Relaxed structures: Pm-3m ScPd3(100) on I-42d CuBS2(110)

6 cells of ScPd3(100) on 3 of CuBS2(110), with [01-2] along [001]; the film is strained by +4.9% and −3.9% in the plane and +0.2% along its normal. The learned potential PET-MAD placed the film on the substrate, for up to three pairs of terminations. DFT then relaxed up to 6 Å on each side of the interface, with the rest of the substrate held and the rest of the film rigid, and the same atoms of each slab alone.

The interface (33 B, 33 Cu, 54 Pd, 66 S and 18 Sc atoms), relaxed in r2SCAN+rVV10:
204
Lattice="-7.1041 5.5453 0 -2.9409 -11.0907 0 0 0 43.2" pbc="T T F"
S -8.274 -4.948 6.624
S -2.558 -4.948 6.624
S -3.946 0.598 6.624
S -4.238 -7.499 7.248
S -5.626 -1.954 7.248
S -7.014 3.591 7.248
Cu -7.632 -2.986 7.411
Cu -1.916 -2.986 7.411
Cu -3.304 2.559 7.411
B -9.626 -5.634 7.554
B -3.91 -5.634 7.554
B -5.297 -0.088 7.554
S -3.762 -10.306 8.65
S -5.149 -4.761 8.65
S -6.537 0.784 8.65
Cu -7.392 -5.516 8.651
Cu -1.675 -5.516 8.651
Cu -3.063 0.029 8.651
B -3.608 -8.367 8.846
B -4.995 -2.822 8.846
B -6.383 2.723 8.846
S -8.883 -2.219 9.07
S -3.167 -2.219 9.07
S -4.555 3.326 9.07
S -4.63 -7.793 10.422
S -6.018 -2.248 10.422
S -7.405 3.298 10.422
B -6.489 -8.313 10.62
Cu -4.325 -5.571 10.622
B -7.877 -2.768 10.62
B -2.16 -2.768 10.62
Cu -5.713 -0.026 10.622
Cu -7.101 5.52 10.622
S -7.957 -4.705 10.774
S -2.241 -4.705 10.774
S -3.629 0.84 10.774
S -7.267 -7.478 12.182
S -8.654 -1.933 12.182
S -2.938 -1.933 12.182
Cu -3.635 -8.318 12.368
B -7.187 -5.545 12.368
B -1.47 -5.545 12.368
Cu -5.022 -2.773 12.368
B -2.858 0 12.368
Cu -6.41 2.773 12.368
S -5.331 -4.999 12.554
S -6.719 0.547 12.554
S -1.002 0.547 12.554
S -8.189 -4.999 13.941
S -2.473 -4.999 13.941
S -3.861 0.547 13.941
B -4.329 -5.545 14.127
Cu -7.881 -2.773 14.127
Cu -2.164 -2.773 14.127
B -5.716 0 14.127
B 0 0 14.127
Cu -3.552 2.773 14.127
S -4.408 -7.478 14.312
S -5.796 -1.933 14.312
S -7.184 3.612 14.312
S -3.715 -10.251 15.699
S -5.102 -4.706 15.699
S -6.49 0.84 15.699
B -3.635 -8.318 15.885
Cu -7.187 -5.545 15.885
Cu -1.47 -5.545 15.885
B -5.022 -2.773 15.885
Cu -2.858 0 15.885
B -6.41 2.773 15.885
S -8.883 -2.226 16.071
S -3.167 -2.226 16.071
S -4.554 3.319 16.071
S -4.637 -7.771 17.458
S -6.025 -2.226 17.458
S -7.413 3.319 17.458
Cu -4.329 -5.545 17.644
B -7.881 -2.773 17.644
B -2.164 -2.773 17.644
Cu -5.716 0 17.644
Cu 0 0 17.644
B -3.552 2.773 17.644
S -7.96 -4.706 17.83
S -2.244 -4.706 17.83
S -3.632 0.84 17.83
S -7.267 -7.478 19.217
S -8.654 -1.933 19.217
S -2.938 -1.933 19.217
Cu -3.635 -8.318 19.403
B -7.187 -5.545 19.403
B -1.47 -5.545 19.403
Cu -5.022 -2.773 19.403
B -2.858 0 19.403
Cu -6.41 2.773 19.403
S -5.331 -4.999 19.588
S -6.719 0.547 19.588
S -1.002 0.547 19.588
S -8.209 -4.975 20.964
S -2.473 -4.996 20.965
S -3.855 0.545 20.99
Cu -6.483 -8.319 21.144
B -4.315 -5.573 21.14
Cu -2.158 -2.771 21.163
Cu -7.894 -2.749 21.193
B -5.713 -0.006 21.15
B -0.009 -0.003 21.184
S -5.79 -1.931 21.315
S -4.391 -7.5 21.38
S -7.179 3.613 21.376
S -5.108 -4.699 22.662
S -6.501 0.84 22.729
S -3.71 -10.261 22.801
Cu -7.192 -5.563 22.848
B -4.963 -2.782 22.85
Cu -8.568 -0.049 22.872
B -6.372 2.778 22.94
B -3.578 -8.31 22.976
Cu -2.878 -0.026 22.961
S -3.138 -2.247 23.13
S -4.543 3.324 23.084
S -8.861 -2.234 23.17
S -6.005 -2.259 24.39
Cu -5.589 -0.085 24.532
S -4.64 -7.78 24.557
Cu -4.482 -5.493 24.625
B -3.525 2.751 24.578
S -7.43 3.181 24.592
B -2.217 -2.925 24.689
Cu -2.956 -11.023 24.817
S -7.781 -4.736 24.826
B -7.848 -2.803 24.757
S -2.255 -4.851 24.885
S -3.59 0.883 24.941
Pd -8.093 -1.633 26.63
Pd -4.266 -8.997 26.673
Pd -6.188 -5.235 26.684
Pd -2.957 -3.226 26.688
Sc -2.239 -0.546 26.774
Sc -7.435 1.283 26.753
Pd -6.701 4.043 26.783
Sc -3.546 -6.271 26.918
Sc -5.529 -2.466 26.858
Pd -4.875 0.358 26.906
Sc -4.102 3.11 26.878
Sc -8.828 -4.222 26.988
Pd -5.32 -7.063 28.709
Pd -7.938 -6.136 28.735
Pd -1.954 -5.19 28.706
Pd -4.568 -4.325 28.682
Pd -1.266 -2.444 28.745
Pd -3.858 -1.525 28.738
Pd -6.521 -0.599 28.723
Pd -0.53 0.322 28.738
Pd -3.086 1.289 28.734
Pd -2.691 -7.973 28.793
Pd -7.16 -3.351 28.825
Pd -5.775 2.192 28.767
Pd -4.388 -8.901 30.73
Pd -6.256 -5.223 30.717
Pd -2.931 -3.378 30.716
Pd -8.143 -1.494 30.745
Pd -4.792 0.327 30.696
Pd -6.687 4.037 30.723
Sc -3.659 -6.122 30.771
Sc -8.889 -4.308 30.784
Sc -5.515 -2.427 30.785
Sc -2.185 -0.593 30.772
Sc -7.408 1.266 30.778
Sc -4.062 3.108 30.768
Pd -2.715 -7.982 32.694
Pd -5.328 -7.059 32.69
Pd -7.941 -6.133 32.694
Pd -1.98 -5.21 32.69
Pd -4.593 -4.285 32.694
Pd -7.206 -3.362 32.69
Pd -1.244 -2.436 32.694
Pd -3.858 -1.514 32.69
Pd -6.471 -0.588 32.694
Pd -0.509 0.335 32.69
Pd -3.122 1.261 32.694
Pd -5.735 2.183 32.69
Pd -4.39 -8.907 34.652
Sc -3.653 -6.137 34.73
Pd -6.268 -5.21 34.652
Sc -8.879 -4.289 34.73
Pd -2.919 -3.362 34.652
Sc -5.531 -2.44 34.73
Pd -8.145 -1.514 34.652
Sc -2.182 -0.592 34.73
Pd -4.797 0.335 34.652
Sc -7.408 1.257 34.73
Sc -4.06 3.105 34.73
Pd -6.675 4.032 34.652
Pd -2.715 -7.983 36.589
Pd -5.327 -7.06 36.575
Pd -7.941 -6.135 36.589
Pd -1.979 -5.212 36.575
Pd -4.593 -4.286 36.589
Pd -7.205 -3.363 36.575
Pd -1.244 -2.438 36.589
Pd -3.857 -1.515 36.575
Pd -6.471 -0.59 36.589
Pd -0.509 0.334 36.575
Pd -3.122 1.259 36.589
Pd -5.735 2.182 36.575

The strained slab of Pm-3m ScPd3(100) alone (54 Pd and 18 Sc atoms), relaxed in r2SCAN+rVV10:
72
Lattice="-7.1041 5.5453 0 -2.9409 -11.0907 0 0 0 23.04" pbc="T T F"
Pd -4.386 -8.895 6.624
Pd -6.264 -5.198 6.624
Pd -2.916 -3.35 6.624
Pd -8.142 -1.501 6.624
Pd -4.794 0.347 6.624
Pd -6.671 4.044 6.624
Sc -3.651 -6.123 6.722
Sc -8.877 -4.275 6.722
Sc -5.529 -2.426 6.722
Sc -2.18 -0.578 6.722
Sc -7.407 1.271 6.722
Sc -4.058 3.119 6.722
Pd -2.712 -7.971 8.552
Pd -5.325 -7.047 8.556
Pd -7.938 -6.123 8.552
Pd -1.977 -5.198 8.556
Pd -4.59 -4.274 8.552
Pd -7.203 -3.35 8.556
Pd -1.242 -2.426 8.552
Pd -3.855 -1.502 8.556
Pd -6.468 -0.577 8.552
Pd -0.506 0.347 8.556
Pd -3.119 1.271 8.552
Pd -5.732 2.195 8.556
Pd -4.386 -8.895 10.542
Pd -6.264 -5.198 10.542
Pd -2.916 -3.35 10.542
Pd -8.142 -1.502 10.542
Pd -4.793 0.347 10.542
Pd -6.671 4.044 10.542
Sc -3.651 -6.123 10.589
Sc -8.877 -4.274 10.589
Sc -5.529 -2.426 10.589
Sc -2.18 -0.577 10.589
Sc -7.407 1.271 10.589
Sc -4.058 3.12 10.589
Pd -2.712 -7.97 12.509
Pd -5.325 -7.047 12.506
Pd -7.939 -6.121 12.509
Pd -1.977 -5.199 12.506
Pd -4.59 -4.273 12.509
Pd -7.203 -3.35 12.506
Pd -1.242 -2.424 12.509
Pd -3.855 -1.502 12.506
Pd -6.468 -0.576 12.509
Pd -0.507 0.347 12.506
Pd -3.12 1.272 12.509
Pd -5.733 2.195 12.506
Pd -4.387 -8.896 14.468
Sc -3.65 -6.125 14.546
Pd -6.265 -5.199 14.468
Sc -8.876 -4.277 14.546
Pd -2.917 -3.35 14.468
Sc -5.528 -2.428 14.546
Pd -8.143 -1.502 14.468
Sc -2.18 -0.58 14.546
Pd -4.794 0.347 14.468
Sc -7.406 1.269 14.546
Sc -4.058 3.117 14.546
Pd -6.672 4.044 14.468
Pd -2.712 -7.971 16.405
Pd -5.325 -7.048 16.39
Pd -7.939 -6.123 16.405
Pd -1.976 -5.2 16.39
Pd -4.59 -4.275 16.405
Pd -7.203 -3.351 16.39
Pd -1.242 -2.426 16.405
Pd -3.854 -1.503 16.39
Pd -6.468 -0.578 16.405
Pd -0.506 0.345 16.39
Pd -3.12 1.271 16.405
Pd -5.732 2.194 16.39

The interface (33 B, 33 Cu, 54 Pd, 66 S and 18 Sc atoms), relaxed in r2SCAN+rVV10:
204
Lattice="-7.1041 5.5453 0 -2.9409 -11.0907 0 0 0 43.2" pbc="T T F"
S -8.274 -4.948 6.652
S -2.558 -4.948 6.652
S -3.946 0.598 6.652
S -4.238 -7.499 7.276
S -5.626 -1.954 7.276
S -7.014 3.591 7.276
Cu -7.632 -2.986 7.439
Cu -1.916 -2.986 7.439
Cu -3.304 2.559 7.439
B -9.626 -5.634 7.582
B -3.91 -5.634 7.582
B -5.297 -0.088 7.582
S -3.762 -10.306 8.678
Cu -7.392 -5.516 8.679
Cu -1.675 -5.516 8.679
S -5.149 -4.761 8.678
Cu -3.063 0.029 8.679
S -6.537 0.784 8.678
B -3.608 -8.367 8.874
B -4.995 -2.822 8.874
B -6.383 2.723 8.874
S -8.883 -2.219 9.098
S -3.167 -2.219 9.098
S -4.555 3.326 9.098
S -4.63 -7.793 10.45
S -6.018 -2.248 10.45
S -7.405 3.298 10.45
B -6.489 -8.313 10.648
B -7.877 -2.768 10.648
B -2.16 -2.768 10.648
Cu -4.325 -5.571 10.65
Cu -5.713 -0.026 10.65
Cu -7.101 5.52 10.65
S -7.957 -4.705 10.802
S -2.241 -4.705 10.802
S -3.629 0.84 10.802
S -7.267 -7.478 12.21
S -8.654 -1.933 12.21
S -2.938 -1.933 12.21
Cu -3.635 -8.318 12.396
B -7.187 -5.545 12.396
B -1.47 -5.545 12.396
Cu -5.022 -2.773 12.396
B -2.858 0 12.396
Cu -6.41 2.773 12.396
S -5.331 -4.999 12.582
S -6.719 0.547 12.582
S -1.002 0.547 12.582
S -8.189 -4.999 13.969
S -2.473 -4.999 13.969
S -3.861 0.547 13.969
B -4.329 -5.545 14.155
Cu -7.881 -2.773 14.155
Cu -2.164 -2.773 14.155
B -5.716 0 14.155
B 0 0 14.155
Cu -3.552 2.773 14.155
S -4.408 -7.478 14.341
S -5.796 -1.933 14.341
S -7.184 3.612 14.341
S -3.715 -10.251 15.727
S -5.102 -4.706 15.727
S -6.49 0.84 15.727
B -3.635 -8.318 15.913
Cu -7.187 -5.545 15.913
Cu -1.47 -5.545 15.913
B -5.022 -2.773 15.913
Cu -2.858 0 15.913
B -6.41 2.773 15.913
S -8.883 -2.226 16.099
S -3.167 -2.226 16.099
S -4.554 3.319 16.099
S -4.637 -7.771 17.486
S -6.025 -2.226 17.486
S -7.413 3.319 17.486
Cu -4.329 -5.545 17.672
B -7.881 -2.773 17.672
B -2.164 -2.773 17.672
Cu -5.716 0 17.672
Cu 0 0 17.672
B -3.552 2.773 17.672
S -7.96 -4.706 17.858
S -2.244 -4.706 17.858
S -3.632 0.84 17.858
S -7.267 -7.478 19.245
S -8.654 -1.933 19.245
S -2.938 -1.933 19.245
Cu -3.635 -8.318 19.431
B -7.187 -5.545 19.431
B -1.47 -5.545 19.431
Cu -5.022 -2.773 19.431
B -2.858 0 19.431
Cu -6.41 2.773 19.431
S -5.331 -4.999 19.616
S -6.719 0.547 19.616
S -1.002 0.547 19.616
S -8.193 -4.992 20.992
S -2.473 -4.99 21.012
S -3.866 0.558 21.007
Cu -6.499 -8.3 21.209
B -4.323 -5.558 21.182
Cu -7.86 -2.761 21.185
Cu -2.17 -2.749 21.221
B -5.717 -0.013 21.199
B -7.094 5.516 21.172
S -4.4 -7.489 21.36
S -5.771 -1.943 21.395
S -7.169 3.588 21.389
S -3.719 -10.268 22.715
S -5.108 -4.716 22.747
S -6.486 0.815 22.787
B -3.586 -8.352 22.903
Cu -7.17 -5.615 22.876
Cu -8.573 -0.059 22.939
Cu -2.851 -0.081 22.894
B -4.99 -2.789 22.977
B -6.373 2.748 22.974
S -8.864 -2.261 23.151
S -3.153 -2.269 23.224
S -4.537 3.294 23.193
S -4.6 -7.838 24.468
S -7.398 3.269 24.541
Cu -4.356 -5.632 24.612
B -7.85 -3.021 24.583
S -6.045 -2.34 24.572
Cu -0.016 0.005 24.617
B -2.079 -2.974 24.681
Cu -5.665 -0.038 24.714
B -3.479 2.647 24.683
S -7.884 -4.855 24.896
S -3.491 0.777 24.881
S -2.138 -4.818 24.97
Pd -6.748 -7.335 26.507
Pd -6.068 -4.524 26.646
Pd -8.656 -3.285 26.568
Pd -2.657 -2.357 26.633
Pd -7.89 -0.581 26.643
Pd -1.886 0.362 26.635
Pd -5.26 -1.642 26.731
Pd -7.184 2.182 26.715
Pd -4.103 -7.982 26.79
Pd -3.434 -5.192 26.878
Pd -4.645 1.212 26.858
Pd -6.357 4.884 26.9
Pd -7.014 -2.48 28.639
Pd -3.191 -9.851 28.678
Sc -2.46 -7.063 28.71
Pd -5.131 -6.188 28.69
Sc -7.682 -5.224 28.72
Pd -1.683 -4.277 28.716
Sc -4.402 -3.408 28.706
Sc -0.978 -1.534 28.707
Pd -3.61 -0.668 28.669
Sc -6.263 0.247 28.709
Sc -2.852 2.136 28.698
Pd -5.465 3.048 28.719
Pd -3.417 -5.238 30.635
Pd -5.296 -1.566 30.641
Pd -1.937 0.293 30.65
Pd -4.141 -8.019 30.662
Pd -6.757 -7.103 30.677
Pd -6.029 -4.321 30.667
Pd -8.634 -3.396 30.655
Pd -2.678 -2.478 30.657
Pd -7.904 -0.627 30.685
Pd -4.549 1.203 30.657
Pd -7.152 2.155 30.679
Pd -6.421 4.93 30.665
Pd -3.207 -9.87 32.634
Sc -2.47 -7.095 32.61
Pd -5.085 -6.173 32.634
Sc -7.697 -5.246 32.61
Pd -1.737 -4.324 32.634
Sc -4.348 -3.398 32.61
Pd -6.963 -2.476 32.634
Sc -1 -1.549 32.61
Pd -3.615 -0.627 32.634
Sc -6.226 0.299 32.61
Sc -2.878 2.148 32.61
Pd -5.493 3.069 32.634
Pd -4.144 -8.023 34.627
Pd -6.758 -7.097 34.626
Pd -3.409 -5.248 34.626
Pd -6.021 -4.326 34.627
Pd -8.636 -3.4 34.626
Pd -2.673 -2.477 34.627
Pd -5.287 -1.552 34.626
Pd -7.899 -0.629 34.627
Pd -1.939 0.297 34.626
Pd -4.551 1.22 34.627
Pd -7.165 2.145 34.626
Pd -6.429 4.917 34.627
Pd -3.206 -9.869 36.548
Sc -2.471 -7.096 36.542
Pd -5.084 -6.172 36.548
Sc -7.697 -5.247 36.542
Pd -1.736 -4.324 36.548
Sc -4.349 -3.399 36.542
Pd -6.962 -2.475 36.548
Sc -1 -1.551 36.542
Pd -3.613 -0.627 36.548
Sc -6.227 0.298 36.542
Sc -2.878 2.146 36.542
Pd -5.491 3.07 36.548

The strained slab of Pm-3m ScPd3(100) alone (54 Pd and 18 Sc atoms), relaxed in r2SCAN+rVV10:
72
Lattice="-7.1041 5.5453 0 -2.9409 -11.0907 0 0 0 23.04" pbc="T T F"
Pd -6.746 -7.103 6.643
Pd -3.397 -5.254 6.643
Pd -8.623 -3.406 6.643
Pd -5.275 -1.557 6.643
Pd -1.927 0.291 6.643
Pd -7.153 2.14 6.643
Pd -4.133 -8.027 6.658
Pd -6.01 -4.33 6.658
Pd -2.662 -2.481 6.658
Pd -7.888 -0.633 6.658
Pd -4.54 1.216 6.658
Pd -6.418 4.912 6.658
Sc -2.458 -7.103 8.52
Sc -7.684 -5.254 8.52
Sc -4.336 -3.406 8.52
Sc -0.988 -1.558 8.52
Sc -6.214 0.291 8.52
Sc -2.865 2.139 8.52
Pd -3.193 -9.875 8.571
Pd -5.071 -6.179 8.571
Pd -1.723 -4.33 8.571
Pd -6.949 -2.482 8.571
Pd -3.601 -0.633 8.571
Pd -5.479 3.064 8.571
Pd -4.132 -8.027 10.539
Pd -6.745 -7.103 10.519
Pd -3.397 -5.254 10.519
Pd -6.01 -4.33 10.539
Pd -8.623 -3.406 10.519
Pd -2.661 -2.482 10.539
Pd -5.275 -1.557 10.519
Pd -7.888 -0.633 10.539
Pd -1.927 0.291 10.519
Pd -4.539 1.215 10.539
Pd -7.153 2.139 10.519
Pd -6.417 4.912 10.539
Pd -3.194 -9.877 12.49
Sc -2.457 -7.101 12.466
Pd -5.072 -6.18 12.49
Sc -7.683 -5.253 12.466
Pd -1.723 -4.331 12.49
Sc -4.335 -3.404 12.466
Pd -6.949 -2.483 12.49
Sc -0.986 -1.556 12.466
Pd -3.601 -0.634 12.49
Sc -6.212 0.292 12.466
Sc -2.864 2.141 12.466
Pd -5.479 3.063 12.49
Pd -4.13 -8.029 14.483
Pd -6.744 -7.104 14.482
Pd -3.396 -5.255 14.482
Pd -6.008 -4.333 14.483
Pd -8.622 -3.407 14.482
Pd -2.659 -2.484 14.483
Pd -5.274 -1.558 14.482
Pd -7.886 -0.636 14.483
Pd -1.925 0.29 14.482
Pd -4.537 1.213 14.483
Pd -7.151 2.138 14.482
Pd -6.415 4.91 14.483
Pd -3.192 -9.876 16.404
Sc -2.457 -7.103 16.398
Pd -5.07 -6.179 16.404
Sc -7.683 -5.254 16.398
Pd -1.722 -4.33 16.404
Sc -4.335 -3.406 16.398
Pd -6.948 -2.482 16.404
Sc -0.987 -1.557 16.398
Pd -3.6 -0.634 16.404
Sc -6.213 0.291 16.398
Sc -2.865 2.14 16.398
Pd -5.478 3.063 16.404
